Relaxed structures from a DFT study of CH2CCHCH adsorbed on Ru(10-15)

They can include metastable forms and reference structures, such as a clean host or a free molecule. Learned potentials proposed many of the starting structures, and made any amorphous part.

A slab (C4H4Ru80), relaxed in rev-vdW-DF2 with the first 40 atoms held:
88
Lattice="12.5651 0 0 -1.1695 10.7792 0 0 0 22.5" pbc="T T F"
Ru 6.883 0.747 6
Ru 6.591 3.442 6
Ru 6.299 6.136 6
Ru 6.006 8.831 6
Ru 0.308 0.034 6.134
Ru 0.016 2.728 6.134
Ru -0.276 5.423 6.134
Ru -0.569 8.118 6.134
Ru 4.544 1.856 6.804
Ru 4.252 4.551 6.804
Ru 3.96 7.246 6.804
Ru 3.667 9.941 6.804
Ru 10.535 1.143 6.937
Ru 10.242 3.838 6.937
Ru 9.95 6.533 6.937
Ru 9.657 9.227 6.937
Ru 2.498 0.271 7.607
Ru 2.205 2.966 7.607
Ru 1.913 5.661 7.607
Ru 1.621 8.355 7.607
Ru 8.196 2.252 7.741
Ru 7.903 4.947 7.741
Ru 7.611 7.642 7.741
Ru 7.318 10.337 7.741
Ru 0.159 1.381 8.411
Ru -0.134 4.075 8.411
Ru -0.426 6.77 8.411
Ru -0.718 9.465 8.411
Ru 6.149 0.667 8.544
Ru 5.857 3.362 8.544
Ru 5.564 6.057 8.544
Ru 5.272 8.752 8.544
Ru 10.385 2.49 9.214
Ru 10.092 5.185 9.214
Ru 9.8 7.88 9.214
Ru 9.508 10.574 9.214
Ru 3.81 1.777 9.348
Ru 3.518 4.471 9.348
Ru 3.225 7.166 9.348
Ru 2.933 9.861 9.348
Ru 8.341 0.911 10.006
Ru 8.058 3.606 10.017
Ru 7.782 6.299 10.039
Ru 7.472 8.983 10.019
Ru 1.763 0.197 10.107
Ru 1.469 2.883 10.124
Ru 1.176 5.581 10.121
Ru 0.886 8.274 10.117
Ru 5.996 2.015 10.803
Ru 5.702 4.711 10.803
Ru 5.415 7.404 10.8
Ru 5.118 10.096 10.802
Ru 11.962 1.29 10.945
Ru 11.671 3.99 10.945
Ru 11.392 6.679 10.942
Ru 11.094 9.392 10.947
Ru 3.927 0.431 11.633
Ru 3.63 3.121 11.636
Ru 3.337 5.806 11.642
Ru 3.043 8.514 11.642
Ru 9.619 2.389 11.733
Ru 8.736 10.511 11.704
Ru 9.288 5.083 11.825
Ru 9.004 7.816 11.822
Ru 1.552 1.518 12.335
Ru 1.274 4.221 12.341
Ru 1.016 6.928 12.347
Ru 0.732 9.638 12.317
Ru 7.538 0.819 12.472
Ru 7.23 3.491 12.481
Ru 6.925 6.205 12.488
Ru 6.638 8.915 12.481
Ru 11.892 2.631 13.084
Ru 11.586 5.343 13.094
Ru 11.396 8.074 13.106
Ru 11.03 10.726 13.134
Ru 5.299 1.934 13.236
Ru 5 4.627 13.237
Ru 4.7 7.332 13.232
Ru 4.423 10.029 13.236
C 9.6 5.26 13.882
C 9.474 7.797 13.868
H 9.278 9.927 14.311
C 9.788 6.537 14.494
C 9.912 9.028 14.51
H 9.437 4.411 14.56
H 10.045 6.561 15.566
H 10.262 8.973 15.551

A slab (C4H4Ru80), relaxed in rev-vdW-DF2 with the first 40 atoms held:
88
Lattice="12.5651 0 0 -1.1695 10.7792 0 0 0 22.5" pbc="T T F"
Ru 6.883 0.747 6
Ru 6.591 3.442 6
Ru 6.299 6.136 6
Ru 6.006 8.831 6
Ru 0.308 0.034 6.134
Ru 0.016 2.728 6.134
Ru -0.276 5.423 6.134
Ru -0.569 8.118 6.134
Ru 4.544 1.856 6.804
Ru 4.252 4.551 6.804
Ru 3.96 7.246 6.804
Ru 3.667 9.941 6.804
Ru 10.535 1.143 6.937
Ru 10.242 3.838 6.937
Ru 9.95 6.533 6.937
Ru 9.657 9.227 6.937
Ru 2.498 0.271 7.607
Ru 2.205 2.966 7.607
Ru 1.913 5.661 7.607
Ru 1.621 8.355 7.607
Ru 8.196 2.252 7.741
Ru 7.903 4.947 7.741
Ru 7.611 7.642 7.741
Ru 7.318 10.337 7.741
Ru 0.159 1.381 8.411
Ru -0.134 4.075 8.411
Ru -0.426 6.77 8.411
Ru -0.718 9.465 8.411
Ru 6.149 0.667 8.544
Ru 5.857 3.362 8.544
Ru 5.564 6.057 8.544
Ru 5.272 8.752 8.544
Ru 10.385 2.49 9.214
Ru 10.092 5.185 9.214
Ru 9.8 7.88 9.214
Ru 9.508 10.574 9.214
Ru 3.81 1.777 9.348
Ru 3.518 4.471 9.348
Ru 3.225 7.166 9.348
Ru 2.933 9.861 9.348
Ru 8.343 0.912 9.997
Ru 8.055 3.598 10.013
Ru 7.759 6.294 10.008
Ru 7.464 8.984 10.014
Ru 1.767 0.192 10.112
Ru 1.472 2.888 10.107
Ru 1.184 5.579 10.109
Ru 0.889 8.273 10.11
Ru 6 2.025 10.789
Ru 5.716 4.701 10.798
Ru 5.409 7.402 10.787
Ru 5.132 10.103 10.796
Ru 11.97 1.3 10.931
Ru 11.675 3.994 10.933
Ru 11.385 6.687 10.931
Ru 11.097 9.384 10.934
Ru 3.923 0.437 11.613
Ru 3.616 3.124 11.64
Ru 3.034 8.504 11.638
Ru 9.335 5.103 11.742
Ru 3.343 5.823 11.664
Ru 9.055 7.791 11.733
Ru 8.772 10.494 11.702
Ru 9.619 2.401 11.753
Ru 1.575 1.534 12.316
Ru 1.286 4.236 12.321
Ru 0.99 6.92 12.325
Ru 0.712 9.621 12.318
Ru 7.586 0.831 12.516
Ru 7.253 3.503 12.487
Ru 6.966 6.201 12.465
Ru 6.724 8.902 12.509
Ru 11.884 2.65 13.078
Ru 11.593 5.348 13.079
Ru 11.302 8.044 13.079
Ru 11.025 10.737 13.082
Ru 5.03 4.635 13.226
Ru 4.722 7.308 13.229
Ru 5.29 2.014 13.284
Ru 4.342 9.963 13.265
C 6.445 10.547 14.294
H 8.488 9.791 14.385
C 7.43 9.513 14.484
C 5.368 0.707 14.802
C 5.289 10.639 15.149
H 7.252 8.772 15.28
H 4.49 0.731 15.467
H 5.265 10.042 16.072

A slab (C4H4Ru80), relaxed in rev-vdW-DF2 with the first 40 atoms held:
88
Lattice="12.5651 0 0 -1.1695 10.7792 0 0 0 22.5" pbc="T T F"
Ru 6.883 0.747 6
Ru 6.591 3.442 6
Ru 6.299 6.136 6
Ru 6.006 8.831 6
Ru 0.308 0.034 6.134
Ru 0.016 2.728 6.134
Ru -0.276 5.423 6.134
Ru -0.569 8.118 6.134
Ru 4.544 1.856 6.804
Ru 4.252 4.551 6.804
Ru 3.96 7.246 6.804
Ru 3.667 9.941 6.804
Ru 10.535 1.143 6.937
Ru 10.242 3.838 6.937
Ru 9.95 6.533 6.937
Ru 9.657 9.227 6.937
Ru 2.498 0.271 7.607
Ru 2.205 2.966 7.607
Ru 1.913 5.661 7.607
Ru 1.621 8.355 7.607
Ru 8.196 2.252 7.741
Ru 7.903 4.947 7.741
Ru 7.611 7.642 7.741
Ru 7.318 10.337 7.741
Ru 0.159 1.381 8.411
Ru -0.134 4.075 8.411
Ru -0.426 6.77 8.411
Ru -0.718 9.465 8.411
Ru 6.149 0.667 8.544
Ru 5.857 3.362 8.544
Ru 5.564 6.057 8.544
Ru 5.272 8.752 8.544
Ru 10.385 2.49 9.214
Ru 10.092 5.185 9.214
Ru 9.8 7.88 9.214
Ru 9.508 10.574 9.214
Ru 3.81 1.777 9.348
Ru 3.518 4.471 9.348
Ru 3.225 7.166 9.348
Ru 2.933 9.861 9.348
Ru 8.35 0.903 10.015
Ru 8.055 3.606 10.007
Ru 7.761 6.301 9.983
Ru 7.475 8.983 9.977
Ru 1.765 0.193 10.114
Ru 1.473 2.887 10.112
Ru 1.175 5.582 10.112
Ru 0.884 8.275 10.115
Ru 5.997 2.017 10.793
Ru 5.721 4.712 10.796
Ru 5.43 7.404 10.78
Ru 5.122 10.092 10.797
Ru 11.968 1.298 10.934
Ru 11.675 3.994 10.932
Ru 11.38 6.689 10.934
Ru 11.083 9.381 10.934
Ru 3.916 0.425 11.649
Ru 3.326 5.8 11.641
Ru 3.022 8.519 11.628
Ru 9.624 2.411 11.746
Ru 3.632 3.123 11.664
Ru 9.322 5.108 11.744
Ru 9.026 7.797 11.744
Ru 8.737 10.483 11.743
Ru 1.577 1.536 12.325
Ru 1.279 4.229 12.327
Ru 0.99 6.924 12.324
Ru 0.689 9.617 12.325
Ru 7.566 0.847 12.458
Ru 7.278 3.492 12.459
Ru 6.97 6.194 12.534
Ru 6.685 8.913 12.52
Ru 11.878 2.652 13.078
Ru 11.584 5.345 13.078
Ru 11.291 8.041 13.08
Ru 11 10.739 13.079
Ru 5.307 1.958 13.215
Ru 5.016 4.602 13.247
Ru 4.656 7.292 13.232
Ru 4.412 10.057 13.253
C 6.221 6.278 14.441
C 6.085 8.795 14.48
H 7.47 0.086 15.118
H 6.145 5.381 15.106
C 5.861 7.509 15.082
C 5.595 10.028 15.06
H 4.946 9.958 15.951
H 5.414 7.478 16.088

A slab (C4H4Ru80), relaxed in rev-vdW-DF2 with the first 40 atoms held:
88
Lattice="12.5651 0 0 -1.1695 10.7792 0 0 0 22.5" pbc="T T F"
Ru 6.883 0.747 6
Ru 6.591 3.442 6
Ru 6.299 6.136 6
Ru 6.006 8.831 6
Ru 0.308 0.034 6.134
Ru 0.016 2.728 6.134
Ru -0.276 5.423 6.134
Ru -0.569 8.118 6.134
Ru 4.544 1.856 6.804
Ru 4.252 4.551 6.804
Ru 3.96 7.246 6.804
Ru 3.667 9.941 6.804
Ru 10.535 1.143 6.937
Ru 10.242 3.838 6.937
Ru 9.95 6.533 6.937
Ru 9.657 9.227 6.937
Ru 2.498 0.271 7.607
Ru 2.205 2.966 7.607
Ru 1.913 5.661 7.607
Ru 1.621 8.355 7.607
Ru 8.196 2.252 7.741
Ru 7.903 4.947 7.741
Ru 7.611 7.642 7.741
Ru 7.318 10.337 7.741
Ru 0.159 1.381 8.411
Ru -0.134 4.075 8.411
Ru -0.426 6.77 8.411
Ru -0.718 9.465 8.411
Ru 6.149 0.667 8.544
Ru 5.857 3.362 8.544
Ru 5.564 6.057 8.544
Ru 5.272 8.752 8.544
Ru 10.385 2.49 9.214
Ru 10.092 5.185 9.214
Ru 9.8 7.88 9.214
Ru 9.508 10.574 9.214
Ru 3.81 1.777 9.348
Ru 3.518 4.471 9.348
Ru 3.225 7.166 9.348
Ru 2.933 9.861 9.348
Ru 8.344 0.905 10.011
Ru 8.057 3.598 10.013
Ru 7.762 6.3 10.008
Ru 7.464 8.987 10.002
Ru 1.776 0.188 10.126
Ru 1.473 2.892 10.099
Ru 1.183 5.58 10.119
Ru 0.883 8.271 10.1
Ru 5.997 2.016 10.8
Ru 5.71 4.709 10.794
Ru 5.419 7.406 10.794
Ru 5.123 10.098 10.797
Ru 11.974 1.312 10.911
Ru 11.668 3.997 10.938
Ru 11.385 6.688 10.931
Ru 11.102 9.368 10.91
Ru 3.337 5.816 11.638
Ru 3.92 0.428 11.651
Ru 9.623 2.407 11.747
Ru 3.622 3.114 11.652
Ru 9.33 5.107 11.746
Ru 3.03 8.513 11.653
Ru 9.055 7.799 11.75
Ru 8.727 10.485 11.758
Ru 1.283 4.266 12.314
Ru 1.001 6.892 12.315
Ru 1.591 1.533 12.374
Ru 0.741 9.615 12.383
Ru 7.543 0.818 12.479
Ru 7.251 3.516 12.475
Ru 6.962 6.211 12.471
Ru 6.671 8.903 12.474
Ru 11.848 2.682 13.107
Ru 11.585 5.37 13.077
Ru 11.262 7.991 13.115
Ru 10.844 10.729 13.093
Ru 5.312 1.942 13.236
Ru 5.022 4.638 13.225
Ru 4.728 7.329 13.226
Ru 4.432 10.022 13.231
C -0.179 9.647 14.213
C 0.909 1.37 14.325
H -0.304 8.712 14.845
C 0.663 0.08 14.915
C 0.417 2.596 14.927
H 1.129 3.429 15.004
H -0.233 2.504 15.814
H 0.23 0.029 15.924
